Relaxed point defects in LaEuAl4 (F-43m)

Each is one defect in a periodic cell, named by the atoms that it adds and removes. Nearby atoms may have rearranged, and its site needn't be the most stable one. Unless it was free, the lattice is the bulk crystal's, which may come from another functional.

One interstitial H atom (Al8Eu2HLa2, net moment 14.2 μB), relaxed in r2SCAN with the lattice free:
13
Lattice="-4.0395 -0.025 4.04 0.0343 -0.0355 8.1142 -8.0644 8.0648 8.0446" pbc="T T T"
Al -4.972 3.012 5.049
Al -4.989 0.962 7.07
Al -7.004 2.999 7.067
Al -2.887 1.027 9.091
Al -7.03 4.983 9.098
H -4.327 0.297 9.945
Eu -5.978 1.944 10.098
Eu -10.028 5.992 10.088
La -8.002 3.986 12.142
La -12.052 8.003 12.111
Al -9.093 6.954 13.11
Al -9.017 4.975 15.158
Al -11.063 7.003 15.186
